Relaxed structures from a DFT study of N2O adsorbed on TiN(111), with a full layer of O in the places of the next N

They can include metastable forms and reference structures, such as a clean host or a free molecule. Learned potentials proposed many of the starting structures, and made any amorphous part.

A slab (N38O25Ti48), relaxed in r2SCAN+rVV10 with the first 48 atoms held:
111
Lattice="10.3475 0 0 -5.1737 8.9612 0 0 0 26" pbc="T T F"
O 1.725 0 5
O 6.898 0 5
O -0.862 1.494 5
O 4.311 1.494 5
O 1.725 2.987 5
O 6.898 2.987 5
O -0.862 4.481 5
O 4.311 4.481 5
O -3.449 5.974 5
O 1.725 5.974 5
O -0.862 7.468 5
O 4.311 7.468 5
Ti 3.449 0 5.95
Ti 8.623 0 5.95
Ti 0.862 1.494 5.95
Ti 6.036 1.494 5.95
Ti -1.725 2.987 5.95
Ti 3.449 2.987 5.95
Ti 0.862 4.481 5.95
Ti 6.036 4.481 5.95
Ti -1.725 5.974 5.95
Ti 3.449 5.974 5.95
Ti -4.311 7.468 5.95
Ti 0.862 7.468 5.95
N 0 0 7.17
N 5.174 0 7.17
N 2.587 1.494 7.17
N 7.761 1.494 7.17
N 0 2.987 7.17
N 5.174 2.987 7.17
N -2.587 4.481 7.17
N 2.587 4.481 7.17
N 0 5.974 7.17
N 5.174 5.974 7.17
N -2.587 7.468 7.17
N 2.587 7.468 7.17
Ti 1.725 0 8.389
Ti 6.898 0 8.389
Ti -0.862 1.494 8.389
Ti 4.311 1.494 8.389
Ti 1.725 2.987 8.389
Ti 6.898 2.987 8.389
Ti -0.862 4.481 8.389
Ti 4.311 4.481 8.389
Ti -3.449 5.974 8.389
Ti 1.725 5.974 8.389
Ti -0.862 7.468 8.389
Ti 4.311 7.468 8.389
N 3.45 0.001 9.609
N 8.624 0.002 9.609
N 0.863 1.496 9.609
N 6.037 1.494 9.609
N -1.724 2.989 9.609
N 3.45 2.988 9.609
N 0.863 4.482 9.61
N 6.037 4.482 9.609
N -1.724 5.976 9.609
N 3.45 5.976 9.609
N -4.311 7.47 9.609
N 0.863 7.469 9.609
Ti 0.002 0.003 10.82
Ti 5.175 0.002 10.82
Ti 2.588 1.496 10.819
Ti 7.762 1.497 10.82
Ti 0 2.99 10.821
Ti 5.175 2.989 10.819
Ti -2.585 4.483 10.82
Ti 2.589 4.482 10.817
Ti 0.001 5.977 10.819
Ti 5.176 5.977 10.818
Ti -2.586 7.47 10.819
Ti 2.589 7.471 10.818
N 1.726 0.002 12.059
N 6.9 0.002 12.059
N -0.861 1.496 12.059
N 4.313 1.496 12.059
N 1.726 2.989 12.059
N 6.9 2.989 12.059
N -0.861 4.483 12.059
N 4.312 4.483 12.057
N -3.447 5.977 12.058
N 1.727 5.976 12.057
N -0.86 7.47 12.059
N 4.312 7.47 12.058
Ti 3.455 0.011 13.298
Ti 8.63 0.014 13.303
Ti 0.869 1.504 13.303
Ti 6.043 1.507 13.302
Ti -1.718 3.001 13.303
Ti 3.456 2.997 13.304
Ti 0.869 4.491 13.304
Ti 6.043 4.491 13.297
Ti -1.714 5.985 13.299
Ti 3.457 5.987 13.305
Ti -4.305 7.48 13.302
Ti 0.868 7.483 13.307
O 0.001 0.001 14.228
O 5.175 0.001 14.228
O 2.588 1.495 14.229
O 7.761 1.495 14.229
O 0.002 2.989 14.228
O 5.174 2.989 14.228
O 2.588 4.482 14.226
O 7.757 4.485 14.232
O 0.008 5.976 14.221
O 5.174 5.974 14.222
O -2.588 7.468 14.23
O 2.588 7.468 14.226
O -1.619 6.087 16.819
N -2.775 6.284 16.941
N 6.468 6.473 17.053

A slab (N38O25Ti48), relaxed in r2SCAN+rVV10 with the first 48 atoms held:
111
Lattice="10.3475 0 0 -5.1737 8.9612 0 0 0 26" pbc="T T F"
O 1.725 0 5
O 6.898 0 5
O -0.862 1.494 5
O 4.311 1.494 5
O 1.725 2.987 5
O 6.898 2.987 5
O -0.862 4.481 5
O 4.311 4.481 5
O -3.449 5.974 5
O 1.725 5.974 5
O -0.862 7.468 5
O 4.311 7.468 5
Ti 3.449 0 5.95
Ti 8.623 0 5.95
Ti 0.862 1.494 5.95
Ti 6.036 1.494 5.95
Ti -1.725 2.987 5.95
Ti 3.449 2.987 5.95
Ti 0.862 4.481 5.95
Ti 6.036 4.481 5.95
Ti -1.725 5.974 5.95
Ti 3.449 5.974 5.95
Ti -4.311 7.468 5.95
Ti 0.862 7.468 5.95
N 0 0 7.17
N 5.174 0 7.17
N 2.587 1.494 7.17
N 7.761 1.494 7.17
N 0 2.987 7.17
N 5.174 2.987 7.17
N -2.587 4.481 7.17
N 2.587 4.481 7.17
N 0 5.974 7.17
N 5.174 5.974 7.17
N -2.587 7.468 7.17
N 2.587 7.468 7.17
Ti 1.725 0 8.389
Ti 6.898 0 8.389
Ti -0.862 1.494 8.389
Ti 4.311 1.494 8.389
Ti 1.725 2.987 8.389
Ti 6.898 2.987 8.389
Ti -0.862 4.481 8.389
Ti 4.311 4.481 8.389
Ti -3.449 5.974 8.389
Ti 1.725 5.974 8.389
Ti -0.862 7.468 8.389
Ti 4.311 7.468 8.389
N 3.45 0.002 9.61
N 8.624 0.002 9.609
N 0.863 1.495 9.609
N 6.037 1.496 9.609
N -1.724 2.989 9.609
N 3.45 2.988 9.609
N 0.863 4.481 9.609
N 6.037 4.482 9.609
N -1.724 5.976 9.609
N 3.45 5.975 9.609
N -4.311 7.469 9.609
N 0.863 7.469 9.609
Ti 0.002 0.002 10.82
Ti 5.176 0.003 10.817
Ti 2.588 1.496 10.821
Ti 7.762 1.497 10.819
Ti 0.001 2.989 10.82
Ti 5.175 2.99 10.819
Ti -2.585 4.483 10.82
Ti 2.589 4.482 10.82
Ti 0.002 5.976 10.818
Ti 5.175 5.977 10.82
Ti -2.587 7.47 10.819
Ti 2.588 7.47 10.818
N 1.726 0.003 12.059
N 6.898 0.002 12.057
N -0.861 1.496 12.059
N 4.313 1.496 12.059
N 1.726 2.989 12.059
N 6.9 2.989 12.058
N -0.861 4.483 12.059
N 4.312 4.483 12.059
N -3.447 5.977 12.059
N 1.725 5.977 12.058
N -0.86 7.47 12.057
N 4.313 7.47 12.058
Ti 3.455 0.014 13.304
Ti 8.63 0.013 13.297
Ti 0.869 1.504 13.302
Ti 6.043 1.508 13.303
Ti -1.718 2.997 13.303
Ti 3.456 3.001 13.304
Ti 0.869 4.49 13.303
Ti 6.042 4.493 13.298
Ti -1.719 5.984 13.305
Ti 3.456 5.986 13.3
Ti -4.301 7.481 13.301
Ti 0.87 7.48 13.307
O 5.175 0.001 14.226
O 2.589 1.495 14.228
O 7.761 1.494 14.228
O 0 2.988 14.229
O 5.175 2.988 14.229
O -2.585 4.483 14.228
O 2.588 4.482 14.228
O 0.001 5.976 14.226
O 5.172 5.976 14.231
O -2.579 7.469 14.221
O 2.586 7.471 14.223
O 5.17 8.96 14.232
O -4.204 7.364 16.806
N 4.989 7.162 16.937
N 3.886 6.967 17.057

A slab (N38O25Ti48), relaxed in r2SCAN+rVV10 with the first 48 atoms held:
111
Lattice="10.3475 0 0 -5.1737 8.9612 0 0 0 26" pbc="T T F"
O 1.725 0 5
O 6.898 0 5
O -0.862 1.494 5
O 4.311 1.494 5
O 1.725 2.987 5
O 6.898 2.987 5
O -0.862 4.481 5
O 4.311 4.481 5
O -3.449 5.974 5
O 1.725 5.974 5
O -0.862 7.468 5
O 4.311 7.468 5
Ti 3.449 0 5.95
Ti 8.623 0 5.95
Ti 0.862 1.494 5.95
Ti 6.036 1.494 5.95
Ti -1.725 2.987 5.95
Ti 3.449 2.987 5.95
Ti 0.862 4.481 5.95
Ti 6.036 4.481 5.95
Ti -1.725 5.974 5.95
Ti 3.449 5.974 5.95
Ti -4.311 7.468 5.95
Ti 0.862 7.468 5.95
N 0 0 7.17
N 5.174 0 7.17
N 2.587 1.494 7.17
N 7.761 1.494 7.17
N 0 2.987 7.17
N 5.174 2.987 7.17
N -2.587 4.481 7.17
N 2.587 4.481 7.17
N 0 5.974 7.17
N 5.174 5.974 7.17
N -2.587 7.468 7.17
N 2.587 7.468 7.17
Ti 1.725 0 8.389
Ti 6.898 0 8.389
Ti -0.862 1.494 8.389
Ti 4.311 1.494 8.389
Ti 1.725 2.987 8.389
Ti 6.898 2.987 8.389
Ti -0.862 4.481 8.389
Ti 4.311 4.481 8.389
Ti -3.449 5.974 8.389
Ti 1.725 5.974 8.389
Ti -0.862 7.468 8.389
Ti 4.311 7.468 8.389
N 8.633 0.001 9.611
N 0.861 1.485 9.613
N 6.038 1.497 9.612
N -1.716 2.976 9.601
N 3.458 3.004 9.6
N 0.864 4.484 9.612
N 6.035 4.491 9.612
N -1.729 5.984 9.611
N 3.459 5.979 9.612
N -4.311 7.47 9.606
N 0.849 7.469 9.601
N -1.731 8.956 9.613
Ti 2.608 1.531 10.762
Ti 7.778 1.487 10.818
Ti 0.005 2.974 10.816
Ti 5.178 3.011 10.817
Ti -2.566 4.455 10.763
Ti 2.605 4.497 10.817
Ti -0.014 5.986 10.818
Ti 2.554 7.474 10.763
Ti -0.015 8.96 10.815
Ti 5.199 6.018 10.878
Ti -2.63 7.474 10.874
Ti -5.147 8.928 10.875
N 1.757 0.057 12.013
N 4.312 1.503 12.048
N 1.732 2.992 12.049
N -3.415 5.923 12.012
N 4.251 7.472 12.013
N 6.894 0.001 12.05
N -0.861 1.498 12.055
N 6.905 2.987 12.051
N -0.86 4.477 12.051
N 4.314 4.485 12.056
N 1.721 5.979 12.051
N -0.859 7.471 12.054
Ti 0.872 1.424 13.247
Ti 3.518 6.026 13.25
Ti -1.789 8.936 13.245
Ti -1.724 3.017 13.317
Ti 3.444 2.978 13.322
Ti 6.046 4.566 13.25
Ti -1.79 6.02 13.251
Ti 0.889 7.483 13.315
Ti 3.523 8.928 13.252
Ti 6.047 1.504 13.392
Ti 0.865 4.496 13.394
O 5.194 0.015 14.198
O 2.588 1.495 14.22
O 7.745 1.506 14.202
O 0.003 3.012 14.2
O 5.174 2.968 14.201
O -2.589 4.488 14.222
O 2.57 4.471 14.202
O 0.018 5.969 14.201
O 2.593 7.47 14.222
O -0.04 0.079 14.335
O 5.134 5.906 14.333
O -2.502 7.473 14.33
Ti -4.307 7.474 15.078
O -4.292 7.47 16.683
N -1.122 8.512 17.096
N -0.767 7.483 17.192

A slab (N38O25Ti48), relaxed in r2SCAN+rVV10 with the first 48 atoms held:
111
Lattice="10.3475 0 0 -5.1737 8.9612 0 0 0 26" pbc="T T F"
O 1.725 0 5
O 6.898 0 5
O -0.862 1.494 5
O 4.311 1.494 5
O 1.725 2.987 5
O 6.898 2.987 5
O -0.862 4.481 5
O 4.311 4.481 5
O -3.449 5.974 5
O 1.725 5.974 5
O -0.862 7.468 5
O 4.311 7.468 5
Ti 3.449 0 5.95
Ti 8.623 0 5.95
Ti 0.862 1.494 5.95
Ti 6.036 1.494 5.95
Ti -1.725 2.987 5.95
Ti 3.449 2.987 5.95
Ti 0.862 4.481 5.95
Ti 6.036 4.481 5.95
Ti -1.725 5.974 5.95
Ti 3.449 5.974 5.95
Ti -4.311 7.468 5.95
Ti 0.862 7.468 5.95
N 0 0 7.17
N 5.174 0 7.17
N 2.587 1.494 7.17
N 7.761 1.494 7.17
N 0 2.987 7.17
N 5.174 2.987 7.17
N -2.587 4.481 7.17
N 2.587 4.481 7.17
N 0 5.974 7.17
N 5.174 5.974 7.17
N -2.587 7.468 7.17
N 2.587 7.468 7.17
Ti 1.725 0 8.389
Ti 6.898 0 8.389
Ti -0.862 1.494 8.389
Ti 4.311 1.494 8.389
Ti 1.725 2.987 8.389
Ti 6.898 2.987 8.389
Ti -0.862 4.481 8.389
Ti 4.311 4.481 8.389
Ti -3.449 5.974 8.389
Ti 1.725 5.974 8.389
Ti -0.862 7.468 8.389
Ti 4.311 7.468 8.389
N 3.448 0.011 9.612
N 8.624 0.003 9.612
N 0.872 1.498 9.612
N 6.031 1.503 9.611
N 3.45 2.989 9.606
N 8.609 2.989 9.601
N 0.873 4.481 9.611
N 6.029 4.475 9.613
N -1.723 5.977 9.612
N 3.448 5.966 9.613
N -4.302 7.484 9.6
N 0.871 7.457 9.601
Ti 0.018 0.016 10.816
Ti 7.747 1.505 10.819
Ti -0.033 2.993 10.763
Ti 7.746 4.479 10.815
Ti 0.017 5.968 10.819
Ti 5.195 6.011 10.762
Ti -2.583 7.491 10.816
Ti 2.593 7.454 10.816
Ti 0.021 8.936 10.763
Ti 2.612 1.538 10.878
Ti 5.131 2.994 10.875
Ti 2.614 4.447 10.875
N 4.346 1.443 12.012
N 1.664 2.992 12.012
N 4.344 4.537 12.014
N -3.449 5.983 12.047
N 4.319 7.473 12.048
N 1.727 0.004 12.055
N -0.866 1.499 12.051
N 6.901 2.99 12.055
N -0.867 4.481 12.051
N 1.726 5.978 12.055
N -0.855 7.467 12.051
N 1.727 8.957 12.052
Ti 3.46 0.085 13.248
Ti 0.931 1.545 13.249
Ti 5.971 4.455 13.247
Ti 3.459 5.905 13.247
Ti 5.97 1.541 13.252
Ti -1.699 3.003 13.318
Ti 0.936 4.447 13.252
Ti 0.862 7.498 13.319
Ti 6.03 7.459 13.318
Ti 8.626 0.015 13.395
Ti -1.713 5.984 13.391
O 5.172 0.007 14.221
O 7.779 1.487 14.202
O 0.007 2.989 14.222
O -2.567 4.496 14.2
O -0.015 5.987 14.202
O 5.175 5.976 14.221
O -2.587 7.448 14.199
O 2.59 7.493 14.2
O 5.158 8.952 14.201
O 2.548 1.427 14.329
O 5.262 2.992 14.335
O 2.547 4.559 14.334
Ti 3.452 2.993 15.078
O 3.442 2.98 16.683
N -2.304 8.666 17.101
N -3.377 8.839 17.207

A slab (N38O25Ti48), relaxed in r2SCAN+rVV10 with the first 48 atoms held:
111
Lattice="10.3475 0 0 -5.1737 8.9612 0 0 0 26" pbc="T T F"
O 1.725 0 5
O 6.898 0 5
O -0.862 1.494 5
O 4.311 1.494 5
O 1.725 2.987 5
O 6.898 2.987 5
O -0.862 4.481 5
O 4.311 4.481 5
O -3.449 5.974 5
O 1.725 5.974 5
O -0.862 7.468 5
O 4.311 7.468 5
Ti 3.449 0 5.95
Ti 8.623 0 5.95
Ti 0.862 1.494 5.95
Ti 6.036 1.494 5.95
Ti -1.725 2.987 5.95
Ti 3.449 2.987 5.95
Ti 0.862 4.481 5.95
Ti 6.036 4.481 5.95
Ti -1.725 5.974 5.95
Ti 3.449 5.974 5.95
Ti -4.311 7.468 5.95
Ti 0.862 7.468 5.95
N 0 0 7.17
N 5.174 0 7.17
N 2.587 1.494 7.17
N 7.761 1.494 7.17
N 0 2.987 7.17
N 5.174 2.987 7.17
N -2.587 4.481 7.17
N 2.587 4.481 7.17
N 0 5.974 7.17
N 5.174 5.974 7.17
N -2.587 7.468 7.17
N 2.587 7.468 7.17
Ti 1.725 0 8.389
Ti 6.898 0 8.389
Ti -0.862 1.494 8.389
Ti 4.311 1.494 8.389
Ti 1.725 2.987 8.389
Ti 6.898 2.987 8.389
Ti -0.862 4.481 8.389
Ti 4.311 4.481 8.389
Ti -3.449 5.974 8.389
Ti 1.725 5.974 8.389
Ti -0.862 7.468 8.389
Ti 4.311 7.468 8.389
N 3.45 0.002 9.607
N 8.609 0.002 9.601
N 0.873 1.494 9.611
N 6.029 1.488 9.613
N -1.723 2.99 9.612
N 3.448 2.979 9.613
N 0.871 4.47 9.601
N 6.045 4.497 9.6
N -1.726 5.985 9.612
N 3.451 5.977 9.612
N -4.302 7.472 9.612
N 0.857 7.477 9.611
Ti 10.314 0.006 10.763
Ti 7.746 1.492 10.815
Ti 0.017 2.981 10.819
Ti 5.195 3.024 10.762
Ti -2.582 4.504 10.816
Ti 2.593 4.467 10.816
Ti 0.021 5.948 10.763
Ti 5.192 5.99 10.816
Ti 2.573 7.479 10.818
Ti 5.132 0.007 10.875
Ti 2.614 1.46 10.875
Ti -2.561 7.511 10.878
N 1.664 0.004 12.012
N 4.344 1.55 12.013
N 6.899 2.996 12.048
N 4.319 4.486 12.048
N -0.828 7.417 12.012
N 6.901 0.003 12.055
N 9.481 1.494 12.051
N 1.726 2.991 12.056
N -0.856 4.481 12.051
N -3.447 5.978 12.055
N 1.727 5.971 12.051
N 4.308 7.473 12.05
Ti 5.971 1.467 13.248
Ti 3.459 2.917 13.248
Ti -4.242 7.519 13.249
Ti 8.647 0.016 13.315
Ti 0.937 1.46 13.253
Ti 0.863 4.51 13.317
Ti 6.031 4.473 13.32
Ti -1.715 6.059 13.25
Ti 0.796 7.514 13.252
Ti -1.714 2.997 13.39
Ti 3.452 5.989 13.392
O 0.006 0 14.22
O 7.782 1.509 14.201
O -0.016 3.001 14.201
O 5.175 2.989 14.221
O 2.59 4.506 14.2
O 7.761 4.461 14.202
O -0.002 5.981 14.222
O 5.157 5.965 14.202
O 2.605 7.461 14.202
O 5.259 0.005 14.333
O 2.55 1.571 14.332
O -2.627 7.399 14.332
Ti 3.452 0.004 15.084
O -1.711 8.952 16.688
N 0.348 1.468 16.906
N -0.653 1.347 17.327

A slab (N38O25Ti48), relaxed in rev-vdW-DF2 with the first 48 atoms held:
111
Lattice="10.362 0 0 -5.181 8.9737 0 0 0 26.0364" pbc="T T F"
O 1.727 0 5.007
O 6.908 0 5.007
O -0.863 1.496 5.007
O 4.317 1.496 5.007
O 1.727 2.991 5.007
O 6.908 2.991 5.007
O -0.863 4.487 5.007
O 4.317 4.487 5.007
O -3.454 5.982 5.007
O 1.727 5.982 5.007
O -0.863 7.479 5.007
O 4.317 7.479 5.007
Ti 3.454 0 5.958
Ti 8.635 0 5.958
Ti 0.863 1.496 5.958
Ti 6.045 1.496 5.958
Ti -1.727 2.991 5.958
Ti 3.454 2.991 5.958
Ti 0.863 4.487 5.958
Ti 6.045 4.487 5.958
Ti -1.727 5.982 5.958
Ti 3.454 5.982 5.958
Ti -4.317 7.479 5.958
Ti 0.863 7.479 5.958
N 0 0 7.18
N 5.181 0 7.18
N 2.591 1.496 7.18
N 7.772 1.496 7.18
N 0 2.991 7.18
N 5.181 2.991 7.18
N -2.591 4.487 7.18
N 2.591 4.487 7.18
N 0 5.982 7.18
N 5.181 5.982 7.18
N -2.591 7.479 7.18
N 2.591 7.479 7.18
Ti 1.727 0 8.401
Ti 6.908 0 8.401
Ti -0.863 1.496 8.401
Ti 4.317 1.496 8.401
Ti 1.727 2.991 8.401
Ti 6.908 2.991 8.401
Ti -0.863 4.487 8.401
Ti 4.317 4.487 8.401
Ti -3.454 5.982 8.401
Ti 1.727 5.982 8.401
Ti -0.863 7.479 8.401
Ti 4.317 7.479 8.401
N 3.455 0.002 9.622
N 8.636 0.002 9.622
N 0.865 1.497 9.622
N 6.045 1.497 9.622
N -1.726 2.993 9.622
N 3.455 2.993 9.622
N 0.865 4.488 9.622
N 6.045 4.489 9.622
N -1.726 5.984 9.622
N 3.455 5.984 9.622
N -4.317 7.48 9.622
N 0.864 7.48 9.622
Ti 0.002 0.003 10.834
Ti 5.183 0.003 10.834
Ti 2.592 1.498 10.835
Ti 7.773 1.499 10.834
Ti 0.001 2.994 10.835
Ti 5.182 2.994 10.834
Ti -2.589 4.49 10.834
Ti 2.592 4.489 10.835
Ti 0.002 5.986 10.834
Ti 5.183 5.986 10.834
Ti -2.589 7.481 10.834
Ti 2.592 7.481 10.834
N 1.728 0.003 12.073
N 6.908 0.002 12.072
N -0.862 1.499 12.072
N 4.319 1.498 12.073
N 1.728 2.993 12.073
N 6.91 2.993 12.072
N -0.862 4.489 12.073
N 4.318 4.489 12.072
N -3.452 5.985 12.072
N 1.727 5.985 12.073
N -0.862 7.481 12.073
N 4.319 7.48 12.071
Ti 3.46 0.011 13.32
Ti 8.641 0.012 13.313
Ti 0.869 1.505 13.32
Ti 6.051 1.508 13.319
Ti -1.721 3.002 13.319
Ti 3.461 3.003 13.321
Ti 0.87 4.497 13.32
Ti 6.05 4.498 13.313
Ti -1.722 5.992 13.321
Ti 3.458 5.993 13.315
Ti -4.31 7.49 13.317
Ti 0.871 7.489 13.322
O 5.182 0.001 14.254
O 2.591 1.497 14.254
O 7.772 1.497 14.254
O 0 2.992 14.255
O 5.182 2.993 14.255
O -2.59 4.489 14.254
O 2.592 4.488 14.253
O 0.001 5.984 14.254
O 5.181 5.984 14.254
O -2.587 7.479 14.251
O 2.593 7.481 14.252
O 5.179 8.973 14.256
O 5.986 7.204 17.032
N 4.867 6.806 17.103
N 3.799 6.426 17.165

A slab (N38O25Ti48), relaxed in vdW-DF2 with the first 48 atoms held:
111
Lattice="10.6041 0 0 -5.3021 9.1834 0 0 0 26.6448" pbc="T T F"
O 1.768 0 5.124
O 7.069 0 5.124
O -0.883 1.531 5.124
O 4.418 1.531 5.124
O 1.768 3.061 5.124
O 7.069 3.061 5.124
O -0.883 4.592 5.124
O 4.418 4.592 5.124
O -3.535 6.122 5.124
O 1.768 6.122 5.124
O -0.883 7.653 5.124
O 4.418 7.653 5.124
Ti 3.534 0 6.098
Ti 8.837 0 6.098
Ti 0.883 1.531 6.098
Ti 6.186 1.531 6.098
Ti -1.768 3.061 6.098
Ti 3.534 3.061 6.098
Ti 0.883 4.592 6.098
Ti 6.186 4.592 6.098
Ti -1.768 6.122 6.098
Ti 3.534 6.122 6.098
Ti -4.418 7.653 6.098
Ti 0.883 7.653 6.098
N 0 0 7.348
N 5.302 0 7.348
N 2.651 1.531 7.348
N 7.953 1.531 7.348
N 0 3.061 7.348
N 5.302 3.061 7.348
N -2.651 4.592 7.348
N 2.651 4.592 7.348
N 0 6.122 7.348
N 5.302 6.122 7.348
N -2.651 7.653 7.348
N 2.651 7.653 7.348
Ti 1.768 0 8.597
Ti 7.069 0 8.597
Ti -0.883 1.531 8.597
Ti 4.418 1.531 8.597
Ti 1.768 3.061 8.597
Ti 7.069 3.061 8.597
Ti -0.883 4.592 8.597
Ti 4.418 4.592 8.597
Ti -3.535 6.122 8.597
Ti 1.768 6.122 8.597
Ti -0.883 7.653 8.597
Ti 4.418 7.653 8.597
N 3.535 0.001 9.847
N 8.837 0.001 9.846
N 0.884 1.531 9.844
N 6.186 1.532 9.845
N -1.767 3.063 9.849
N 3.535 3.062 9.849
N 0.884 4.592 9.846
N 6.186 4.593 9.847
N -1.767 6.123 9.845
N 3.535 6.123 9.844
N -4.418 7.654 9.848
N 0.884 7.654 9.849
Ti -0.001 0.006 11.086
Ti 5.303 0.007 11.085
Ti 2.646 1.527 11.085
Ti 7.948 1.529 11.085
Ti 0.005 3.059 11.086
Ti 5.307 3.06 11.087
Ti -2.652 4.599 11.088
Ti 2.651 4.597 11.085
Ti -0.004 6.119 11.083
Ti 5.297 6.12 11.086
Ti -2.646 7.651 11.086
Ti 2.656 7.65 11.083
N 1.77 0.005 12.35
N 7.069 0.005 12.349
N -0.881 1.533 12.349
N -0.882 4.597 12.35
N 4.42 4.596 12.35
N 1.769 6.124 12.349
N -0.884 7.654 12.35
N 4.417 7.655 12.349
N 4.422 1.531 12.351
N 1.767 3.063 12.35
N 7.068 3.062 12.352
N -3.531 6.124 12.351
Ti 3.543 0.021 13.644
Ti 8.846 0.016 13.63
Ti -1.759 3.076 13.614
Ti 3.543 3.081 13.614
Ti 0.894 4.607 13.64
Ti 6.195 4.612 13.638
Ti -4.406 7.669 13.611
Ti 0.896 7.671 13.619
Ti 0.891 1.547 13.655
Ti 6.197 1.553 13.665
Ti -1.759 6.14 13.664
Ti 3.545 6.139 13.651
O -0.001 0.007 14.561
O 5.303 0.005 14.559
O 2.649 1.53 14.562
O 7.951 1.53 14.561
O 0.004 3.063 14.562
O 5.305 3.062 14.563
O -2.648 4.599 14.561
O 2.651 4.599 14.56
O -0.001 6.123 14.56
O 5.297 6.126 14.565
O -2.641 7.655 14.557
O 2.654 7.653 14.558
O -4.386 7.928 17.314
N 5.056 8.212 17.413
N 3.955 8.481 17.499

A slab (N38O25Ti48), relaxed in rev-vdW-DF2 with the first 48 atoms held:
111
Lattice="10.362 0 0 -5.181 8.9737 0 0 0 26.0364" pbc="T T F"
O 1.727 0 5.007
O 6.908 0 5.007
O -0.863 1.496 5.007
O 4.317 1.496 5.007
O 1.727 2.991 5.007
O 6.908 2.991 5.007
O -0.863 4.487 5.007
O 4.317 4.487 5.007
O -3.454 5.982 5.007
O 1.727 5.982 5.007
O -0.863 7.479 5.007
O 4.317 7.479 5.007
Ti 3.454 0 5.958
Ti 8.635 0 5.958
Ti 0.863 1.496 5.958
Ti 6.045 1.496 5.958
Ti -1.727 2.991 5.958
Ti 3.454 2.991 5.958
Ti 0.863 4.487 5.958
Ti 6.045 4.487 5.958
Ti -1.727 5.982 5.958
Ti 3.454 5.982 5.958
Ti -4.317 7.479 5.958
Ti 0.863 7.479 5.958
N 0 0 7.18
N 5.181 0 7.18
N 2.591 1.496 7.18
N 7.772 1.496 7.18
N 0 2.991 7.18
N 5.181 2.991 7.18
N -2.591 4.487 7.18
N 2.591 4.487 7.18
N 0 5.982 7.18
N 5.181 5.982 7.18
N -2.591 7.479 7.18
N 2.591 7.479 7.18
Ti 1.727 0 8.401
Ti 6.908 0 8.401
Ti -0.863 1.496 8.401
Ti 4.317 1.496 8.401
Ti 1.727 2.991 8.401
Ti 6.908 2.991 8.401
Ti -0.863 4.487 8.401
Ti 4.317 4.487 8.401
Ti -3.454 5.982 8.401
Ti 1.727 5.982 8.401
Ti -0.863 7.479 8.401
Ti 4.317 7.479 8.401
N 8.645 0 9.623
N 0.862 1.487 9.625
N 6.046 1.499 9.625
N -1.719 2.98 9.614
N 3.463 3.008 9.613
N 0.865 4.489 9.625
N 6.043 4.497 9.624
N -1.732 5.992 9.623
N 3.464 5.987 9.624
N -4.316 7.48 9.619
N 0.85 7.48 9.613
N -1.734 8.969 9.625
Ti 5.166 -0.001 10.831
Ti 2.611 1.532 10.779
Ti 7.788 1.488 10.835
Ti 0.006 2.978 10.832
Ti 5.186 3.014 10.833
Ti -2.57 4.461 10.78
Ti 2.608 4.503 10.833
Ti -0.014 5.993 10.834
Ti 2.558 7.483 10.78
Ti 5.205 6.024 10.887
Ti -2.63 7.484 10.884
Ti -5.156 8.942 10.885
N 1.757 0.052 12.03
N -3.423 5.936 12.029
N 4.261 7.482 12.03
N 6.905 0.002 12.066
N -0.862 1.499 12.07
N 4.318 1.504 12.064
N 1.733 2.996 12.065
N 6.914 2.991 12.067
N -0.861 4.484 12.067
N 4.32 4.491 12.07
N 1.724 5.987 12.067
N -0.861 7.481 12.068
Ti 0.872 1.428 13.266
Ti -1.728 3.022 13.332
Ti 3.448 2.98 13.336
Ti 6.053 4.57 13.268
Ti -1.791 6.028 13.268
Ti 3.522 6.032 13.268
Ti 0.892 7.492 13.327
Ti -1.79 8.947 13.265
Ti 3.526 8.941 13.27
Ti 6.055 1.505 13.41
Ti 0.866 4.502 13.411
O 5.2 0.013 14.225
O 2.59 1.494 14.247
O 7.758 1.507 14.23
O 0.003 3.014 14.228
O 5.181 2.973 14.229
O -2.593 4.497 14.248
O 2.575 4.478 14.229
O 0.016 5.978 14.228
O 2.6 7.481 14.248
O -0.04 0.078 14.361
O 5.142 5.914 14.359
O -2.505 7.482 14.358
Ti -4.313 7.484 15.113
O -4.299 7.478 16.729
N -0.84 8.124 17.218
N -0.595 7.056 17.316
